Relaxed structures from a DFT study of interstitial H in amorphous In-Ga-Zn oxide (In:Ga:Zn = 2:1:1)

They can include metastable forms and reference structures, such as a clean host or a free molecule. Learned potentials proposed many of the starting structures, and made any amorphous part.

A periodic cell (Ga18HIn36O99Zn18, charge -1), relaxed in HSE06:
172
Lattice="13.0108 0 0 0 13.0108 0 0 0 13.0108" pbc="T T T"
In 12.296 0.518 0.181
O 7.348 3.339 0.168
Zn 5.184 6.373 0.246
O 5.72 10.503 0.222
Zn 8.06 5.138 0.287
O 8.945 6.886 0.261
O 11.659 6.875 0.463
Zn 4.38 3.229 0.651
O 12.857 4.085 0.708
Zn 10.5 11.128 0.666
In 1.25 10.818 0.774
O 5.399 1.322 0.854
Ga 7.215 1.638 0.867
Ga 0.192 5.86 1.075
O 6.438 7.61 1.101
O 3.142 9.884 1.302
O 4.608 4.967 1.369
Zn 11.116 3.343 1.451
O 9.636 4.7 1.477
Zn 2.341 8.019 1.512
Zn 1.107 2.825 1.621
O 0.448 8.998 1.566
O 12.31 11.668 1.565
O 2.987 2.441 1.764
In 3.496 0.441 1.901
O 12.957 1.273 1.981
O 1.677 6.31 2.122
In 10.273 6.741 2.123
Zn 5.968 10.671 2.101
O 9.623 11.718 2.348
O 8.259 1.68 2.363
O 1.874 11.962 2.556
O 10.377 8.814 2.652
O 12.131 5.889 2.896
O 4.755 12.09 2.929
Ga 0.112 12.697 2.864
In 8.645 3.664 2.951
Zn 12.23 9.439 3.022
Zn 9.355 0.379 3.138
Ga 5.038 4.93 3.13
In 7.024 7.732 3.06
O 7.564 9.854 3.077
O 6.583 3.941 3.224
O 10.689 3.014 3.399
O 5.148 9.371 3.391
Ga 9.379 10.197 3.36
In 3.275 10.426 3.393
O 1.047 3.529 3.501
O 8.601 6.409 3.496
O 5.384 6.643 3.795
O 2.65 8.288 3.818
In 0.891 6.804 3.931
H 11.89 10.781 3.983
O 3.059 1.049 4.189
Ga 2.568 2.868 4.236
In 12.234 4.187 4.228
O 3.936 4.131 4.37
O 12.914 8.438 4.628
O 12.95 12.882 4.638
Ga 4.152 7.724 4.679
Ga 6.326 9.868 4.787
Zn 6.595 3.091 4.925
In 4.782 12.96 4.984
O 9.605 0.573 5.104
O 8.595 3.821 5.089
Ga 8.821 5.754 5.233
O 9.655 10.651 5.168
Zn 1.812 12.828 5.214
O 6.46 1.215 5.251
O 3.255 11.336 5.331
O 7.49 8.562 5.393
O 6.365 11.533 5.465
O 0.331 5.583 5.624
O 10.591 5.83 5.564
In 11.423 11.856 5.614
In 10.102 2.51 5.821
O 4.966 8.991 5.856
O 12.015 3.11 6.035
In 7.859 12.841 6.032
O 2.293 3.054 6.146
O 4.032 6.588 6.236
Ga 0.447 8.96 6.259
O 7.574 6.1 6.479
O 5.813 3.713 6.595
In 3.833 4.503 6.568
Ga 11.877 6.275 6.724
In 8.801 9.478 6.746
O 2.168 8.887 6.866
O 12.553 10.463 6.868
O 1.354 0.015 7.04
O 4.246 0.529 7.001
In 6.012 7.456 7.032
In 0.612 3.968 7.172
In 3.825 10.223 7.152
O 12.776 7.693 7.456
O 8.624 11.47 7.538
O 11.264 12.99 7.474
In 5.529 1.94 7.684
In 2.54 1.458 7.834
O 9.243 2.869 7.763
O 10.086 8.29 7.827
O 7.206 0.696 7.929
In 7.238 4.677 7.956
O 2.326 5.285 8.011
In 2.887 7.299 8.046
O 12.012 5.117 8.22
O 7.362 8.622 8.232
In 0.706 11.566 8.254
O 4.601 8.51 8.447
O 3.836 3.021 8.497
Ga 10.036 12.192 8.549
O 0.91 2.498 8.603
O 5.718 5.955 8.566
O 5.397 10.992 8.614
Zn 12.36 1.314 8.77
Zn 8.755 7.35 8.95
In 11.781 8.896 8.867
O 2.684 10.905 8.853
Ga 8.282 1.862 9.018
Zn 7.102 12.034 8.958
O 8.797 5.446 9.122
O 6.658 2.985 9.162
In 10.313 4.036 9.3
Ga 6.113 9.361 9.44
O 10.718 10.761 9.502
O 9.117 0.286 9.699
O 0.299 10.062 9.69
O 0.119 12.84 9.791
In 2.829 4.196 9.854
Ga 4.177 11.741 9.868
O 3.296 0.421 9.964
O 11.334 2.352 10.049
Zn 12.784 5.887 9.966
O 2.184 7.836 9.972
Ga 2.062 9.666 10.327
O 7.566 10.642 10.259
Zn 5.518 6.529 10.378
O 11.967 7.579 10.533
O 8.659 2.812 10.637
O 0.984 4.565 10.648
O 9.042 8.008 10.808
O 5.709 12.605 10.772
O 3.761 5.714 10.912
O 11.158 4.943 11.028
O 6.027 8.35 10.994
In 9.521 10.026 11.011
Zn 12.184 11.376 10.995
O 3.74 10.359 11.088
In 1.661 0.344 11.222
In 6.666 3.61 11.212
In 9.69 1.237 11.576
O 4.655 2.991 11.647
In 12.514 3.367 11.617
Ga 2.578 6.945 11.584
In 10.386 6.684 11.754
In 4.623 0.95 11.858
O 6.586 5.617 11.853
O 1.515 9.467 12.096
In 7.066 11.632 12.105
O 10.74 12.503 12.131
O 0.728 1.835 12.217
O 11.284 9.886 12.234
O 0.535 12.022 12.284
In 7.526 8.28 12.497
In 12.783 8.429 12.497
O 7.906 0.46 12.617
O 1.064 6.694 12.55
Ga 4.163 9.618 12.733
O 3.765 7.76 12.829
O 8.49 10.199 12.815
O 10.981 2.204 12.908
O 3.112 12.997 12.858

A periodic cell (Ga18HIn36O99Zn18, charge -1), relaxed in r2SCAN:
172
Lattice="13.0108 0 0 0 13.0108 0 0 0 13.0108" pbc="T T T"
O 7.308 3.381 0.132
In 12.231 0.586 0.191
Zn 5.208 6.339 0.216
O 5.795 10.477 0.207
Zn 8.044 5.169 0.26
O 8.93 6.928 0.26
O 11.669 6.845 0.418
Zn 4.314 3.231 0.642
Zn 10.528 11.061 0.656
O 5.378 1.373 0.845
O 12.853 4.077 0.765
In 1.331 10.697 0.778
Ga 7.201 1.697 0.875
Ga 0.222 5.866 1.103
O 6.405 7.605 1.107
O 4.55 4.972 1.345
O 3.236 9.811 1.28
O 9.618 4.724 1.435
Zn 2.457 7.88 1.431
Zn 11.096 3.388 1.497
O 0.594 8.774 1.479
Zn 1.055 2.738 1.636
O 2.946 2.408 1.759
O 12.383 11.161 1.843
In 3.512 0.419 1.912
O 12.911 1.091 2.046
In 10.267 6.75 2.084
Zn 6.031 10.705 2.099
O 1.733 6.23 2.163
O 8.302 1.727 2.329
O 9.793 11.723 2.324
O 1.942 11.911 2.518
O 10.417 8.821 2.586
Zn 12.271 9.382 2.766
Ga 0.141 12.496 2.849
O 12.153 5.984 2.888
O 4.795 12.085 2.948
In 8.637 3.711 2.955
O 7.622 9.878 3.028
Ga 4.996 4.913 3.108
In 7.012 7.766 3.073
Zn 8.995 0.2 3.199
O 6.549 3.917 3.165
Ga 9.423 10.211 3.309
O 10.696 3.151 3.441
O 5.22 9.381 3.385
In 3.312 10.373 3.374
O 0.984 3.415 3.504
O 8.596 6.402 3.486
O 5.388 6.605 3.808
O 2.69 8.268 3.815
In 0.886 6.957 3.9
H 7.801 12.37 4.008
O 2.985 0.999 4.213
Ga 2.528 2.837 4.258
In 12.263 4.29 4.259
O 3.928 4.079 4.367
O 12.954 8.717 4.505
O 12.955 12.361 4.626
Ga 4.147 7.65 4.711
Ga 6.31 9.895 4.835
Zn 6.534 3.13 4.886
In 4.713 12.925 5.022
O 8.549 3.845 5.104
O 9.938 10.533 5.093
O 9.76 0.597 5.225
Ga 8.833 5.774 5.23
Zn 1.771 12.746 5.243
O 7.544 8.614 5.346
O 3.21 11.295 5.318
O 6.305 1.288 5.372
O 0.356 5.679 5.596
O 10.617 5.81 5.552
O 6.18 11.465 5.726
In 10.123 2.584 5.819
In 11.292 12.042 5.782
O 4.976 8.92 5.851
In 7.822 12.833 5.885
O 12.061 3.142 6.059
O 2.267 3.034 6.16
Ga 0.432 9.088 6.209
O 3.999 6.551 6.263
O 7.643 6.16 6.521
O 5.84 3.764 6.58
In 3.825 4.467 6.602
Ga 11.885 6.311 6.73
In 8.894 9.47 6.69
O 2.158 8.943 6.835
O 12.466 10.499 6.94
O 1.246 0.086 7.029
O 4.204 0.429 7.081
In 6.014 7.438 7.07
In 3.873 10.239 7.137
In 0.625 3.985 7.22
O 12.811 7.75 7.376
O 8.737 11.482 7.433
In 5.563 1.894 7.563
O 11.326 0.062 7.656
O 9.213 2.931 7.776
O 10.115 8.232 7.804
O 7.267 0.664 7.863
In 2.541 1.433 7.885
In 7.298 4.645 7.939
O 2.296 5.268 8.042
In 2.824 7.307 8.009
O 12.027 5.156 8.231
O 7.377 8.654 8.217
In 0.688 11.61 8.282
O 3.877 3.017 8.441
O 4.59 8.496 8.459
O 5.77 5.93 8.581
O 5.405 10.991 8.617
Ga 10.022 12.22 8.602
O 0.949 2.52 8.697
In 11.806 8.932 8.818
O 2.693 10.938 8.836
Zn 12.403 1.336 8.871
Zn 8.74 7.354 8.925
Zn 7.118 12.009 8.857
Ga 8.263 1.855 9.009
O 6.636 2.927 9.139
O 8.796 5.466 9.182
In 10.307 4.035 9.342
Ga 6.121 9.376 9.438
O 10.738 10.78 9.509
O 9.075 0.29 9.745
O 0.314 10.082 9.704
In 2.868 4.125 9.883
Ga 4.184 11.772 9.855
O 0.158 12.839 9.904
O 3.266 0.441 9.993
Zn 12.816 5.893 9.972
O 2.154 7.832 9.951
O 11.343 2.348 10.126
O 7.587 10.668 10.215
Ga 2.101 9.675 10.287
Zn 5.533 6.57 10.357
O 11.972 7.585 10.491
O 8.663 2.853 10.62
O 1.019 4.582 10.677
O 5.719 12.636 10.74
O 9.008 8.018 10.791
O 3.801 5.711 10.859
O 11.191 4.958 11.036
O 6.001 8.393 11.014
In 9.534 10.021 10.993
Zn 12.225 11.356 11.05
O 3.777 10.36 11.068
In 6.632 3.639 11.166
In 1.67 0.31 11.342
Ga 2.594 6.901 11.533
In 9.67 1.277 11.6
O 4.569 3.037 11.606
In 12.545 3.407 11.664
In 10.361 6.694 11.724
In 4.632 0.98 11.834
O 6.585 5.649 11.835
O 1.529 9.485 12.044
In 7.091 11.672 12.067
O 11.317 9.873 12.225
O 10.735 12.513 12.178
O 0.747 1.857 12.322
In 12.823 8.375 12.425
O 1.109 6.647 12.544
In 7.508 8.34 12.529
O 0.471 12.037 12.469
O 7.884 0.512 12.616
Ga 4.248 9.58 12.691
O 3.786 7.724 12.783
O 8.532 10.245 12.81
O 10.955 2.265 12.945
O 3.163 12.942 12.859

A periodic cell (Ga18HIn36O99Zn18, charge -1), relaxed in HSE06:
172
Lattice="13.0108 0 0 0 13.0108 0 0 0 13.0108" pbc="T T T"
O 7.345 3.341 0.132
In 12.244 0.619 0.166
Zn 5.206 6.338 0.232
O 8.94 6.901 0.241
O 5.76 10.507 0.221
Zn 8.045 5.146 0.267
O 11.669 6.85 0.417
Zn 4.343 3.207 0.658
O 12.86 4.083 0.75
Zn 10.556 11.081 0.666
In 1.316 10.703 0.785
O 5.396 1.327 0.873
Ga 7.21 1.663 0.876
Ga 0.212 5.871 1.108
O 6.426 7.602 1.093
O 3.21 9.802 1.285
O 4.579 4.953 1.358
Zn 2.411 7.875 1.372
Zn 11.09 3.408 1.467
O 9.6 4.729 1.47
O 0.57 8.791 1.466
Zn 1.067 2.743 1.639
O 2.958 2.387 1.763
In 3.515 0.406 1.924
O 12.382 11.171 1.862
O 12.925 1.088 2.018
In 10.257 6.752 2.088
Zn 6.018 10.704 2.111
O 1.713 6.246 2.172
O 8.305 1.699 2.333
O 9.772 11.699 2.325
O 1.939 11.903 2.525
O 10.41 8.812 2.6
Zn 12.26 9.385 2.775
Ga 0.147 12.51 2.847
O 12.143 5.983 2.881
In 8.653 3.664 2.961
O 7.612 9.863 3.046
O 4.777 12.078 2.968
Ga 5.02 4.912 3.118
In 6.998 7.772 3.06
Zn 9.013 0.186 3.219
O 6.578 3.931 3.19
Ga 9.414 10.199 3.325
O 10.716 3.141 3.414
O 5.213 9.385 3.401
In 3.306 10.365 3.385
O 0.999 3.413 3.505
O 8.59 6.452 3.488
O 5.381 6.619 3.792
O 2.684 8.278 3.85
In 0.882 6.97 3.898
H 7.814 12.345 4.045
O 2.994 0.999 4.227
In 12.27 4.281 4.226
Ga 2.544 2.833 4.253
O 3.942 4.074 4.362
O 12.966 8.719 4.507
O 12.945 12.407 4.623
Ga 4.149 7.654 4.714
Ga 6.306 9.9 4.847
Zn 6.55 3.123 4.902
In 4.715 12.924 5.036
O 8.578 3.842 5.093
O 9.954 10.539 5.101
O 9.761 0.606 5.247
Ga 8.82 5.783 5.214
O 3.215 11.289 5.331
Zn 1.772 12.742 5.257
O 6.313 1.28 5.374
O 7.548 8.646 5.38
O 10.594 5.847 5.549
O 0.343 5.681 5.567
O 6.179 11.475 5.725
In 10.129 2.584 5.829
In 11.302 12.046 5.785
O 4.975 8.919 5.859
In 7.818 12.841 5.897
O 12.054 3.164 6.029
O 2.273 3.054 6.152
Ga 0.429 9.084 6.216
O 4.013 6.547 6.261
O 7.596 6.137 6.481
O 5.828 3.757 6.589
In 3.826 4.473 6.58
Ga 11.885 6.303 6.703
In 8.894 9.496 6.7
O 2.149 8.925 6.85
O 12.499 10.519 6.93
O 1.271 0.086 7.051
O 4.209 0.473 7.077
In 6.023 7.452 7.067
In 3.859 10.22 7.144
In 0.618 3.984 7.18
O 12.766 7.76 7.363
O 8.736 11.497 7.437
In 5.566 1.909 7.582
O 11.337 0.043 7.658
O 9.246 2.906 7.776
O 10.101 8.296 7.836
O 7.255 0.67 7.877
In 2.548 1.45 7.88
In 7.269 4.668 7.94
O 2.282 5.289 8.001
In 2.847 7.309 8.006
O 12.029 5.149 8.199
O 7.37 8.649 8.222
In 0.698 11.613 8.29
O 3.864 3.034 8.451
O 4.586 8.499 8.451
O 5.771 5.957 8.577
O 5.394 10.981 8.627
Ga 10.027 12.22 8.606
O 0.961 2.548 8.669
In 11.806 8.941 8.825
O 2.689 10.924 8.839
Zn 12.421 1.339 8.883
Zn 8.746 7.363 8.928
Zn 7.107 12.003 8.856
Ga 8.274 1.857 9
O 6.653 2.95 9.131
O 8.807 5.462 9.123
In 10.298 4.034 9.328
Ga 6.121 9.367 9.437
O 10.734 10.787 9.529
O 9.095 0.302 9.74
O 0.311 10.082 9.695
In 2.797 4.162 9.812
Zn 12.78 5.897 9.93
O 2.165 7.828 9.946
Ga 4.177 11.757 9.867
O 0.174 12.839 9.906
O 3.265 0.421 10.012
O 11.358 2.379 10.104
O 7.591 10.668 10.213
Ga 2.094 9.666 10.289
Zn 5.525 6.542 10.37
O 11.976 7.596 10.496
O 8.662 2.837 10.617
O 0.994 4.614 10.671
O 3.772 5.681 10.839
O 9.03 8.011 10.795
O 5.706 12.609 10.764
O 11.171 4.968 11.016
O 6.025 8.372 11.002
In 9.531 10.013 10.994
O 3.765 10.347 11.075
Zn 12.228 11.36 11.056
In 6.644 3.604 11.181
In 1.677 0.308 11.351
Ga 2.592 6.891 11.521
In 9.654 1.267 11.606
In 12.534 3.422 11.645
O 4.643 2.982 11.653
In 10.378 6.699 11.729
O 6.576 5.611 11.84
In 4.642 0.945 11.866
O 1.504 9.504 12.041
In 7.082 11.642 12.066
O 11.31 9.879 12.226
O 10.747 12.534 12.198
O 0.736 1.868 12.274
In 12.817 8.384 12.426
In 7.523 8.302 12.507
O 0.473 12.051 12.48
O 7.886 0.478 12.614
O 1.133 6.681 12.576
Ga 4.231 9.588 12.705
O 3.79 7.724 12.763
O 8.501 10.207 12.786
O 10.952 2.277 12.915
O 3.153 12.951 12.876

A periodic cell (Ga18HIn36O99Zn18, charge -1), relaxed in r2SCAN:
172
Lattice="13.0108 0 0 0 13.0108 0 0 0 13.0108" pbc="T T T"
Zn 5.1 6.122 0.014
In 12.253 0.573 0.185
O 5.889 10.159 0.15
O 8.985 7.13 0.261
Zn 3.389 3.377 0.369
O 7.44 3.601 0.431
Zn 7.874 5.483 0.362
O 11.698 6.893 0.403
H 8.271 0.335 0.542
In 1.35 10.716 0.729
Zn 10.51 11.09 0.658
O 12.815 4.131 0.788
O 6.516 7.159 0.992
O 5.35 1.39 1.076
Ga 0.202 5.904 1.147
O 4.372 4.794 1.191
O 3.249 9.786 1.231
Zn 2.401 7.833 1.304
Zn 11.032 3.467 1.432
O 9.696 4.896 1.408
O 0.6 8.83 1.474
Ga 6.696 2.42 1.608
Zn 0.831 2.688 1.735
In 3.543 0.424 1.841
O 12.31 11.201 1.807
O 2.729 2.361 1.861
Zn 5.997 10.648 2.031
O 12.726 1.061 2.12
In 10.289 6.867 2.064
O 1.732 6.231 2.205
O 9.625 11.847 2.31
O 8.27 1.852 2.439
O 1.933 11.901 2.473
O 10.424 8.922 2.583
Zn 12.294 9.433 2.768
Ga 0.144 12.472 2.845
In 8.705 3.91 2.921
O 12.147 6.071 2.909
O 7.612 9.832 2.921
O 4.79 11.978 2.866
O 6.423 3.745 3.025
Ga 4.824 4.81 2.964
In 6.933 7.67 2.958
Zn 9.36 0.51 3.134
O 5.247 9.226 3.296
In 3.323 10.329 3.33
Ga 9.377 10.276 3.281
O 10.68 3.171 3.426
O 8.542 6.343 3.443
O 0.899 3.401 3.56
O 5.309 6.481 3.672
O 2.687 8.293 3.834
In 0.898 7.009 3.925
O 3.026 0.942 4.169
Ga 2.486 2.771 4.198
O 3.865 4.028 4.305
In 12.22 4.358 4.258
O 12.937 8.765 4.516
Ga 4.164 7.603 4.643
O 12.999 12.276 4.623
Ga 6.381 9.803 4.72
Zn 6.59 3.062 4.857
In 4.814 12.907 4.926
O 9.712 0.588 5.117
O 6.524 1.159 5.071
O 8.507 3.893 5.051
O 9.861 10.649 5.063
Ga 8.789 5.843 5.236
Zn 1.847 12.694 5.222
O 7.645 8.571 5.253
O 3.314 11.264 5.282
O 6.425 11.469 5.408
O 10.573 5.875 5.536
O 0.322 5.719 5.596
In 10.091 2.612 5.774
O 5.03 8.905 5.779
In 11.346 12.017 5.807
O 12.018 3.178 6.039
In 7.886 12.842 5.982
O 2.239 2.996 6.119
O 3.975 6.521 6.194
Ga 0.426 9.102 6.227
O 5.817 3.673 6.5
O 7.524 6.133 6.459
In 3.805 4.425 6.576
Ga 11.854 6.342 6.727
In 8.863 9.49 6.672
O 2.158 8.893 6.791
O 4.276 0.491 6.919
O 1.27 0.054 6.989
O 12.487 10.521 6.988
In 5.961 7.425 7.051
In 3.86 10.18 7.112
In 0.62 3.981 7.181
O 12.79 7.769 7.391
O 8.76 11.488 7.445
O 11.298 0.112 7.626
In 5.532 1.919 7.671
O 9.277 2.866 7.739
In 2.564 1.401 7.843
O 10.112 8.282 7.781
O 7.231 0.652 7.862
In 7.226 4.655 7.921
O 2.268 5.229 8.018
In 2.803 7.251 7.972
O 11.994 5.158 8.197
O 7.35 8.646 8.157
In 0.75 11.649 8.345
O 3.86 3.023 8.408
O 4.557 8.487 8.401
O 5.643 5.891 8.49
O 5.399 10.989 8.586
Ga 10.036 12.238 8.607
O 0.994 2.556 8.702
In 11.797 8.991 8.814
O 2.7 10.854 8.806
Zn 12.447 1.356 8.915
Zn 8.742 7.389 8.909
Ga 8.272 1.87 8.979
O 8.806 5.49 9.031
Zn 7.064 12.06 8.971
O 6.708 2.961 9.076
In 10.289 4.052 9.303
Ga 6.097 9.352 9.403
O 10.756 10.819 9.519
O 9.048 0.29 9.737
O 0.326 10.098 9.73
O 3.224 0.378 9.772
In 2.72 3.972 9.929
Zn 12.739 5.939 9.901
O 2.157 7.783 9.929
Ga 4.176 11.787 9.866
O 0.239 12.91 9.943
O 11.352 2.374 10.127
O 7.574 10.619 10.212
Zn 5.537 6.415 10.308
Ga 2.127 9.638 10.256
O 11.956 7.626 10.485
O 8.711 2.85 10.609
O 0.928 4.711 10.699
O 9.008 8.048 10.758
O 5.713 12.631 10.754
O 3.787 5.566 10.914
O 6.015 8.276 10.921
O 11.114 4.984 11.019
In 9.573 10.039 11.006
O 3.828 10.302 11.019
Zn 12.351 11.424 11.081
In 1.886 0.618 11.394
In 6.745 3.385 11.391
In 9.76 1.295 11.535
Ga 2.567 6.798 11.476
O 3.196 2.68 11.601
In 12.506 3.478 11.684
O 6.573 5.492 11.725
In 10.346 6.73 11.728
In 4.922 1.314 11.872
O 1.567 9.48 12.022
In 7.02 11.6 12.04
O 11.37 9.927 12.22
O 10.78 12.52 12.159
O 0.643 1.916 12.406
In 12.838 8.398 12.394
In 7.437 8.396 12.501
O 0.648 12.16 12.459
O 7.986 0.392 12.628
O 1.178 6.708 12.644
Ga 4.205 9.491 12.633
O 3.792 7.649 12.73
O 3.43 0.025 12.757
O 8.56 10.288 12.811
O 10.926 2.26 12.969

A periodic cell (Ga18HIn36O99Zn18, charge -1), relaxed in HSE06:
172
Lattice="13.0108 0 0 0 13.0108 0 0 0 13.0108" pbc="T T T"
Zn 5.101 6.134 0.036
In 12.267 0.6 0.158
O 8.992 7.095 0.241
O 5.864 10.194 0.16
Zn 3.423 3.356 0.384
O 7.451 3.582 0.427
Zn 7.878 5.462 0.36
O 11.694 6.893 0.403
H 8.282 0.272 0.519
In 1.333 10.715 0.739
Zn 10.534 11.106 0.665
O 12.819 4.129 0.778
O 6.527 7.184 0.985
O 5.34 1.418 1.082
Ga 0.194 5.904 1.141
O 4.383 4.796 1.206
O 3.229 9.792 1.239
Zn 2.379 7.843 1.29
Zn 11.027 3.478 1.41
O 9.678 4.892 1.446
O 0.582 8.836 1.461
Ga 6.702 2.422 1.612
In 3.552 0.42 1.835
Zn 0.831 2.691 1.752
O 12.311 11.199 1.829
O 2.722 2.337 1.854
Zn 5.997 10.651 2.045
O 12.732 1.056 2.089
In 10.281 6.859 2.065
O 1.711 6.248 2.201
O 9.607 11.825 2.314
O 8.264 1.844 2.449
O 1.931 11.9 2.475
O 10.42 8.904 2.59
Zn 12.286 9.425 2.776
Ga 0.147 12.482 2.84
In 8.722 3.876 2.941
O 12.139 6.063 2.903
In 6.923 7.68 2.949
O 7.611 9.812 2.932
O 4.776 11.986 2.874
O 6.44 3.751 3.03
Ga 4.841 4.813 2.973
Zn 9.341 0.487 3.147
O 5.247 9.242 3.313
In 3.326 10.332 3.337
Ga 9.376 10.257 3.29
O 10.698 3.167 3.418
O 8.534 6.383 3.446
O 0.912 3.397 3.571
O 5.304 6.498 3.659
O 2.692 8.295 3.846
In 0.894 7.011 3.918
O 3.031 0.945 4.183
Ga 2.498 2.769 4.208
In 12.232 4.351 4.242
O 3.875 4.025 4.301
O 12.961 8.763 4.516
O 12.986 12.326 4.618
Ga 4.164 7.603 4.653
Ga 6.377 9.81 4.738
Zn 6.59 3.064 4.868
In 4.808 12.912 4.938
O 9.687 0.598 5.128
O 6.514 1.161 5.074
O 8.525 3.894 5.051
O 9.893 10.64 5.062
Ga 8.784 5.857 5.226
Zn 1.846 12.693 5.229
O 7.651 8.608 5.287
O 3.321 11.256 5.292
O 6.431 11.489 5.387
O 10.557 5.907 5.542
O 0.321 5.722 5.574
In 10.101 2.609 5.775
O 5.029 8.901 5.788
In 11.359 11.999 5.809
O 12.011 3.208 6.026
In 7.867 12.863 5.999
O 2.246 3.013 6.121
O 3.992 6.514 6.197
Ga 0.428 9.084 6.235
O 7.493 6.123 6.426
O 5.802 3.68 6.506
In 3.8 4.427 6.574
Ga 11.865 6.32 6.71
In 8.865 9.515 6.683
O 2.156 8.859 6.803
O 4.286 0.53 6.921
O 1.303 0.039 7.007
O 12.521 10.524 6.978
In 5.969 7.433 7.053
In 3.841 10.155 7.119
In 0.626 3.972 7.177
O 12.749 7.771 7.382
O 8.755 11.504 7.431
O 11.302 0.078 7.617
In 5.529 1.945 7.686
O 9.317 2.837 7.74
O 10.099 8.343 7.811
O 7.216 0.662 7.874
In 2.571 1.399 7.855
In 7.213 4.679 7.915
O 2.275 5.233 8.008
In 2.828 7.238 7.983
O 12.008 5.148 8.182
O 7.346 8.639 8.161
O 3.85 3.025 8.423
O 4.557 8.481 8.399
In 0.754 11.648 8.351
O 5.663 5.917 8.5
O 5.382 10.975 8.592
Ga 10.029 12.231 8.603
O 0.988 2.543 8.672
In 11.798 8.993 8.821
O 2.691 10.835 8.805
Zn 12.45 1.348 8.929
Zn 8.753 7.393 8.908
Ga 8.281 1.877 8.971
O 8.827 5.485 8.975
Zn 7.029 12.075 8.985
O 6.733 2.983 9.053
In 10.29 4.05 9.292
Ga 6.106 9.349 9.399
O 10.744 10.819 9.528
O 9.063 0.302 9.726
O 0.318 10.096 9.723
O 3.206 0.355 9.774
In 2.728 3.976 9.946
Zn 12.737 5.935 9.886
O 2.162 7.787 9.927
Ga 4.163 11.771 9.87
O 0.24 12.896 9.944
O 11.348 2.386 10.118
O 7.578 10.624 10.198
Zn 5.536 6.412 10.323
Ga 2.113 9.634 10.26
O 11.962 7.627 10.488
O 8.705 2.84 10.61
O 0.921 4.694 10.679
O 9.028 8.04 10.76
O 5.7 12.612 10.754
O 3.77 5.582 10.904
O 6.035 8.282 10.922
O 11.108 4.988 11.002
In 9.57 10.03 11.002
O 3.804 10.301 11.032
Zn 12.353 11.423 11.087
In 1.898 0.61 11.402
In 6.747 3.366 11.399
In 9.756 1.292 11.53
Ga 2.567 6.817 11.478
O 3.212 2.683 11.601
In 12.501 3.481 11.665
O 6.558 5.469 11.736
In 10.363 6.73 11.725
In 4.933 1.314 11.865
O 1.54 9.489 12.023
In 7.006 11.572 12.023
O 11.362 9.93 12.219
O 10.789 12.538 12.177
O 0.636 1.916 12.349
In 12.829 8.401 12.398
In 7.455 8.372 12.487
O 0.655 12.166 12.474
O 7.993 0.342 12.613
O 1.172 6.714 12.636
Ga 4.196 9.508 12.648
O 3.789 7.663 12.73
O 3.443 0.043 12.756
O 8.532 10.251 12.782
O 10.928 2.27 12.945
